Relaxed point defects in Zr3SiO8 (I-42m)

Each is one defect in a periodic cell, named by the atoms that it adds and removes. Nearby atoms may have rearranged, and its site needn't be the most stable one. Unless it was free, the lattice is the bulk crystal's, which may come from another functional.

One interstitial H atom (HO64Si8Zr24, charge -1), loosely relaxed in r2SCAN:
97
Lattice="-9.9327 0 0 0 -9.9327 0 -4.9663 -4.9663 10.4552" pbc="T T T"
Zr -5.031 -9.871 0.011
Zr -0.072 -9.83 0.014
Si -7.532 -7.372 0.021
Si -2.582 -7.378 0.005
Zr -5.073 -4.901 0.014
Si -7.526 -2.39 0.006
Si -2.575 -2.396 0
O -6.538 -8.366 0.898
O -1.599 -8.405 0.853
O -8.541 -6.362 0.889
O -3.63 -6.4 0.859
O -6.499 -3.372 0.853
O -1.585 -3.384 0.886
O -3.571 -1.401 0.874
O -8.505 -1.342 0.858
O -1.151 -5.87 1.547
O -9.034 -3.821 1.547
O -9.063 -8.877 1.69
O -4.099 -8.926 1.697
O -6.028 -5.841 1.69
O -4.108 -3.973 1.688
O -5.979 -0.873 1.696
O -0.999 -0.863 1.688
Zr -7.564 -9.858 2.604
Zr -2.555 -9.842 2.62
Zr -5.047 -7.34 2.603
Zr -9.921 -7.21 2.631
Zr -7.695 -4.984 2.633
Zr -2.585 -4.907 2.594
Zr -9.997 -2.388 2.593
Zr -5.061 -2.418 2.621
H -9.441 -5.462 2.753
O -8.347 -11.539 3.502
O -3.373 -11.532 3.499
O -11.391 -8.406 3.545
O -3.366 -6.558 3.503
O -6.499 -3.513 3.544
O -6.34 -8.564 3.589
O -8.13 -6.776 3.573
O -11.409 -3.496 3.556
O -5.855 -11.074 4.378
O -10.864 -11.009 4.361
O -8.799 -9.089 4.387
O -3.829 -9.051 4.379
O -10.84 -6.054 4.394
O -5.818 -6.105 4.386
O -8.85 -4.065 4.395
O -3.896 -4.043 4.362
Si -9.861 -10.019 5.242
Si -4.884 -10.021 5.22
Zr -7.317 -7.588 5.25
Zr -12.338 -7.518 5.209
Si -4.887 -5.044 5.242
Zr -7.387 -2.567 5.208
Zr -12.37 -2.536 5.212
Si -9.865 -5.041 5.277
O -8.89 -11.039 6.126
O -3.895 -11.011 6.121
O -10.849 -9.001 6.102
O -5.868 -9.037 6.12
O -8.86 -6.045 6.137
O -3.869 -6.017 6.127
O -5.905 -4.056 6.102
O -10.87 -4.035 6.127
O -11.432 -11.533 6.915
O -6.463 -11.546 6.904
O -8.326 -8.47 6.93
O -3.358 -8.442 6.905
O -11.412 -6.57 6.915
O -6.436 -6.578 6.93
O -8.335 -3.494 6.914
O -3.372 -3.474 6.915
Zr -9.857 -12.466 7.833
Zr -4.895 -12.453 7.837
Zr -12.384 -10.01 7.837
Zr -9.849 -7.5 7.839
Zr -7.404 -5.055 7.84
Zr -12.37 -5.047 7.833
Zr -7.416 -10.039 7.853
Zr -4.864 -7.487 7.853
O -14.035 -10.801 8.749
O -9.076 -10.817 8.743
O -14.02 -5.828 8.744
O -10.944 -13.894 8.792
O -5.963 -13.899 8.769
O -10.938 -8.941 8.77
O -5.98 -8.923 8.785
O -9.049 -5.856 8.752
O -6.578 -11.345 9.546
O -13.491 -8.326 9.547
O -13.515 -13.303 9.592
O -8.554 -13.331 9.573
O -11.533 -11.321 9.592
O -8.548 -8.359 9.588
O -11.505 -6.35 9.573
O -6.545 -6.356 9.589
Zr -5.067 -9.837 10.446

One interstitial H atom (HO128Si16Zr48, charge +1), loosely relaxed in r2SCAN:
193
Lattice="9.9327 9.9327 0 -9.9327 9.9327 0 0 9.9327 10.4552" pbc="T T T"
Si -7.481 12.384 0.014
Zr -4.979 14.886 0.005
Si -2.49 17.375 0.002
O 1.419 3.39 0.917
O 3.472 6.438 0.883
O -1.485 6.456 0.868
O -3.477 8.448 0.869
O 1.478 8.433 0.877
O 6.479 8.461 0.892
O -6.543 11.351 0.917
O -1.5 11.41 0.876
O 3.476 11.413 0.879
O 8.445 11.405 0.852
O -3.494 13.405 0.883
O 1.481 13.408 0.879
O 6.442 13.407 0.87
O -1.472 16.411 0.892
O 3.473 16.375 0.869
O 1.471 18.378 0.852
O -0.977 4.045 1.669
O -4.028 5.905 1.66
O 0.941 5.879 1.679
O -5.889 8.956 1.67
O -0.946 8.987 1.676
O 4.028 8.984 1.672
O -4.054 10.874 1.68
O 0.938 10.871 1.681
O 5.897 10.88 1.678
O -5.927 13.938 1.677
O -0.948 13.96 1.672
O 4.025 13.958 1.677
O -4.027 15.838 1.682
O 0.947 15.83 1.677
O -0.88 18.985 1.735
O 0.835 20.701 1.812
H 0.157 20.023 2.161
Zr 0.007 7.446 2.597
Zr -2.486 9.94 2.597
Zr 2.49 9.939 2.605
Zr 7.419 9.957 2.621
Zr -4.941 12.44 2.624
Zr 0.006 12.422 2.606
Zr 4.967 12.428 2.61
Zr -7.425 14.925 2.624
Zr -2.473 14.914 2.613
Zr 2.494 14.9 2.61
Zr 7.425 14.917 2.61
Zr -4.951 17.392 2.614
Zr 0.024 17.353 2.621
Zr 4.984 17.358 2.61
Zr -0.019 2.612 2.664
Zr -7.322 9.914 2.665
O -1.538 6.504 3.538
O -3.43 8.396 3.538
O 1.547 8.393 3.528
O -1.541 11.48 3.528
O 3.434 11.478 3.544
O -3.411 13.375 3.546
O 1.545 13.367 3.544
O 6.52 13.358 3.544
O -6.491 16.455 3.546
O -1.532 16.451 3.544
O 3.426 16.453 3.544
O -3.415 18.334 3.544
O 1.552 18.34 3.533
O -1.525 21.417 3.533
O -6.489 11.497 3.561
O -8.368 13.377 3.56
O 1.013 5.972 4.34
O -0.997 8.937 4.332
O 3.977 8.942 4.338
O -3.961 10.947 4.34
O 1.005 10.939 4.339
O 5.98 10.925 4.341
O -5.947 13.919 4.343
O -0.99 13.91 4.338
O 3.973 13.906 4.341
O 8.98 13.891 4.327
O -3.956 15.911 4.344
O 0.993 15.913 4.341
O 5.964 15.897 4.33
O 3.959 18.913 4.328
O -0.987 18.878 4.363
O 1.014 20.879 4.387
Zr -2.477 7.456 5.216
Zr 2.49 7.462 5.219
Si 0.002 9.936 5.209
Si -4.958 9.957 5.226
Zr -2.471 12.424 5.219
Zr 2.485 12.418 5.224
Si -9.908 14.907 5.225
Si -4.952 14.914 5.228
Si 0.001 14.906 5.225
Si 4.969 14.902 5.224
Zr -2.471 17.394 5.229
Zr 2.48 17.382 5.233
Si -4.959 19.866 5.225
Si 0.009 19.874 5.245
Zr -2.483 22.345 5.233
Zr 2.488 22.354 5.244
O 1.004 8.936 6.083
O -0.996 10.938 6.084
O 3.977 10.933 6.108
O -3.955 13.913 6.105
O 1 13.909 6.107
O 5.97 13.906 6.102
O -5.952 15.911 6.106
O -0.993 15.905 6.104
O 3.974 15.903 6.102
O 8.947 15.899 6.095
O -3.96 18.871 6.104
O 1.007 18.867 6.118
O 5.967 18.879 6.095
O -0.997 20.872 6.118
O 3.975 20.876 6.112
O 1.01 23.84 6.111
O -1.542 8.391 6.898
O -3.427 11.481 6.895
O 1.546 11.479 6.917
O -6.499 13.366 6.91
O -1.536 13.365 6.897
O 3.428 13.361 6.912
O -8.384 16.438 6.895
O -3.416 16.449 6.906
O 1.545 16.438 6.908
O 6.51 16.442 6.906
O -6.501 18.33 6.897
O -1.535 18.33 6.911
O 3.435 18.328 6.897
O -3.427 21.409 6.908
O 1.547 21.412 6.928
O -1.537 23.301 6.897
Zr 2.486 9.922 7.826
Zr -0.011 12.419 7.825
Zr -2.493 14.899 7.831
Zr 2.471 14.891 7.843
Zr 7.433 14.889 7.84
Zr -4.967 17.373 7.83
Zr -0.003 17.38 7.84
Zr 4.955 17.366 7.84
Zr 9.925 17.351 7.807
Zr -2.485 19.862 7.84
Zr 2.476 19.858 7.843
Zr 7.418 19.858 7.808
Zr -4.974 22.337 7.843
Zr -0.008 22.342 7.842
Zr 4.963 22.344 7.841
Zr 2.478 24.828 7.841
O -0.964 10.864 8.726
O -9.002 18.902 8.726
O 0.945 13.935 8.784
O -4.029 13.954 8.764
O -5.912 15.837 8.764
O -0.943 15.833 8.763
O 4.018 15.824 8.773
O -4.033 18.923 8.763
O 0.94 18.916 8.775
O 5.905 18.908 8.769
O -5.93 20.811 8.784
O -0.95 20.806 8.775
O 4.019 20.8 8.771
O -4.042 23.883 8.773
O 0.934 23.884 8.771
O -0.957 25.771 8.769
O 1.443 11.375 9.606
O -1.492 13.408 9.562
O 3.454 13.387 9.606
O -3.484 16.382 9.564
O 1.48 16.371 9.572
O 6.446 16.378 9.583
O -6.459 18.374 9.562
O -1.487 18.378 9.561
O 3.479 18.364 9.57
O 8.447 18.38 9.584
O -3.495 21.346 9.572
O 1.478 21.343 9.577
O 6.439 21.348 9.56
O -1.501 23.344 9.57
O 3.475 23.34 9.573
O 1.482 26.305 9.56
Zr -0.034 9.899 10.345
Zr -4.975 14.891 10.436
Zr -0.014 14.898 10.441
Si -2.484 17.382 10.441
Zr -4.968 19.851 10.441
Zr 4.96 19.865 10.446
Si 7.442 22.342 10.444
Zr -0.001 24.825 10.445
Si 2.476 27.308 10.444
Si 2.478 17.371 10.453
Zr -0.003 19.862 10.453
Si -2.494 22.343 10.453
Si 2.476 22.342 10.453
